Relaxed structures: Ti3S5Te

One point defect at a time was put into Ti3S5Te: S vacancy (site 5 of 5); Ti vacancy (site 3 of 3); O interstitial. The perfect cell has 36 atoms. Its lattice was held, and the atoms relaxed.

A neutral S vacancy (site 5 of 5) in Ti3S5Te (P3m1), 36-atom cell, relaxed in r2SCAN+D3(BJ):
{"group": "P3m1", "cell": {"a": 6.908, "c": 17.7}, "sites": [["S", "1a", 0, 0, 0.437], ["S", "1a", 0, 0, 0.7563], ["S", "1b", "1/3", "2/3", 0.5996], ["S", "1b", "1/3", "2/3", 0.9069], ["S", "3d", 0.006, 0.503, 0.0773], ["S", "3d", 0.3243, 0.1622, 0.9265], ["S", "3d", 0.3331, 0.1665, 0.5994], ["S", "3d", 0.5005, 0.0009, 0.7561], ["S", "3d", 0.5005, 0.001, 0.4366], ["Te", "1b", "1/3", "2/3", 0.2563], ["Te", "3d", 0.3316, 0.1658, 0.2558], ["Ti", "1c", "2/3", "1/3", 0.0028], ["Ti", "1c", "2/3", "1/3", 0.3636], ["Ti", "1c", "2/3", "1/3", 0.6772], ["Ti", "3d", 0.1666, 0.3332, 0.678], ["Ti", "3d", 0.1668, 0.3336, 0.3648], ["Ti", "3d", 0.1846, 0.3692, 0.9917]]}

A neutral S vacancy (site 5 of 5) in Ti3S5Te (P3m1), 36-atom cell, relaxed in rVV10:
{"group": "P3m1", "cell": {"a": 6.986, "c": 17.798}, "sites": [["S", "1b", "1/3", "2/3", 0.4375], ["S", "1b", "1/3", "2/3", 0.7572], ["S", "1c", "2/3", "1/3", 0.5994], ["S", "1c", "2/3", "1/3", 0.9075], ["S", "3d", 0.1668, 0.3336, 0.5991], ["S", "3d", 0.1709, 0.3418, 0.9255], ["S", "3d", 0.3323, 0.1661, 0.4371], ["S", "3d", 0.3324, 0.1662, 0.757], ["S", "3d", 0.3397, 0.1698, 0.0776], ["Te", "1c", "2/3", "1/3", 0.255], ["Te", "3d", 0.1676, 0.3352, 0.2543], ["Ti", "1a", 0, 0, 0.0031], ["Ti", "1a", 0, 0, 0.3639], ["Ti", "1a", 0, 0, 0.6774], ["Ti", "3d", 0.0001, 0.5, 0.6784], ["Ti", "3d", 0.5002, 0.0003, 0.3652], ["Ti", "3d", 0.5165, 0.0329, 0.9915]]}

A neutral Ti vacancy (site 3 of 3) in Ti3S5Te (P3m1), 36-atom cell, relaxed in r2SCAN+D3(BJ):
{"group": "P3m1", "cell": {"a": 6.908, "c": 17.7}, "sites": [["S", "1b", "1/3", "2/3", 0.0717], ["S", "1b", "1/3", "2/3", 0.4421], ["S", "1b", "1/3", "2/3", 0.7564], ["S", "1c", "2/3", "1/3", 0.6002], ["S", "1c", "2/3", "1/3", 0.9163], ["S", "3d", 0.1662, 0.3324, 0.9166], ["S", "3d", 0.1664, 0.3329, 0.6004], ["S", "3d", 0.3294, 0.1647, 0.4364], ["S", "3d", 0.3334, 0.1667, 0.7565], ["S", "3d", 0.3338, 0.1669, 0.0733], ["Te", "1c", "2/3", "1/3", 0.2586], ["Te", "3d", 0.1818, 0.3637, 0.2536], ["Ti", "1a", 0, 0, 0.6787], ["Ti", "1a", 0, 0, 0.9951], ["Ti", "3d", 0.0002, 0.5001, 0.994], ["Ti", "3d", 0.5002, 0.0003, 0.6782], ["Ti", "3d", 0.5046, 0.0092, 0.3747]]}

A neutral Ti vacancy (site 3 of 3) in Ti3S5Te (P3m1), 36-atom cell, relaxed in rVV10:
{"group": "P3m1", "cell": {"a": 6.986, "c": 17.798}, "sites": [["S", "1b", "1/3", "2/3", 0.0724], ["S", "1b", "1/3", "2/3", 0.4425], ["S", "1b", "1/3", "2/3", 0.7571], ["S", "1c", "2/3", "1/3", 0.5998], ["S", "1c", "2/3", "1/3", 0.9158], ["S", "3d", 0.1662, 0.3324, 0.916], ["S", "3d", 0.1664, 0.3328, 0.5999], ["S", "3d", 0.3308, 0.1654, 0.4369], ["S", "3d", 0.3335, 0.1667, 0.7572], ["S", "3d", 0.3337, 0.1669, 0.0738], ["Te", "1c", "2/3", "1/3", 0.2562], ["Te", "3d", 0.176, 0.352, 0.253], ["Ti", "1a", 0, 0, 0.6792], ["Ti", "1a", 0, 0, 0.9952], ["Ti", "3d", 0.0005, 0.5002, 0.994], ["Ti", "3d", 0.5001, 0.0001, 0.6783], ["Ti", "3d", 0.5043, 0.0085, 0.3748]]}

A neutral O interstitial in Ti3S5Te (P3m1), 36-atom cell, relaxed in r2SCAN+D3(BJ):
37
Lattice="3.454 -5.9825 0 -6.908 0 0 0 0 -17.6998" pbc="T T T"
Ti 1.674 -2.96 -17.496
Ti -3.229 -0.129 -17.353
S -3.416 -4.009 -16.287
S 0.025 -3.956 -16.16
S -1.538 -1.105 -16.244
S -5.196 -1.033 -16.16
S 1.765 -5.005 -13.353
S -3.417 -2.016 -13.353
S -1.696 -5.002 -13.349
S 0.037 -2.014 -13.339
Ti -5.147 -3.01 -11.969
Ti -1.691 -3.011 -11.966
Ti -6.872 -0.02 -11.966
Ti -3.418 -0.019 -11.978
S -3.42 -4.007 -10.578
S 0.036 -4.011 -10.582
S -5.142 -1.015 -10.582
S -1.697 -1.013 -10.581
S 0.004 -1.995 -7.754
S -1.719 -4.989 -7.732
S 1.741 -4.994 -7.739
S -3.438 -2 -7.739
Ti -1.709 -2.994 -6.454
Ti 1.723 -2.988 -6.484
Ti -6.895 -0.012 -6.454
Ti -3.445 -0.004 -6.459
Te -3.467 -3.98 -4.565
Te 0.021 -3.989 -4.551
Te -5.169 -1.013 -4.551
Te -1.72 -1 -4.532
S -2.232 -4.693 -1.957
S 0.044 -2.018 -1.339
S 1.596 -5.011 -1.239
S -3.496 -1.866 -1.239
O -1.474 -5.13 -0.486
Ti -3.351 -5.896 -0.097
Ti -1.75 -3.122 -0.097

A neutral O interstitial in Ti3S5Te (P3m1), 36-atom cell, relaxed in rVV10:
37
Lattice="3.4928 -6.0498 0 -6.9857 0 0 0 0 -17.7979" pbc="T T T"
Ti 1.679 -2.985 -17.57
Ti -3.247 -0.141 -17.453
S -3.452 -4.056 -16.35
S -1.558 -1.116 -16.299
S 0.037 -4.008 -16.223
S -5.242 -1.052 -16.223
S -1.717 -5.058 -13.436
S 1.785 -5.061 -13.44
S -3.456 -2.039 -13.44
S 0.039 -2.038 -13.422
Ti -3.456 -0.02 -12.052
Ti -5.204 -3.044 -12.04
Ti -1.71 -3.045 -12.039
Ti -6.949 -0.02 -12.039
S -3.457 -4.053 -10.633
S 0.036 -4.056 -10.638
S -5.2 -1.026 -10.638
S -1.717 -1.024 -10.637
S -1.742 -5.043 -7.797
S 1.756 -5.049 -7.803
S -3.48 -2.019 -7.803
S -0.002 -2.015 -7.821
Ti -1.732 -3.026 -6.509
Ti 1.735 -3.017 -6.543
Ti -6.976 -0.011 -6.509
Ti -3.489 -0.001 -6.511
Te -3.514 -4.02 -4.586
Te 0.018 -4.03 -4.561
Te -5.232 -1.023 -4.561
Te -1.744 -1.008 -4.541
S -2.255 -4.747 -1.98
S 1.621 -5.07 -1.254
S 0.052 -2.046 -1.338
S -3.53 -1.893 -1.254
O -1.484 -5.192 -0.463
Ti -3.388 -5.958 -0.081
Ti -1.773 -3.16 -0.081
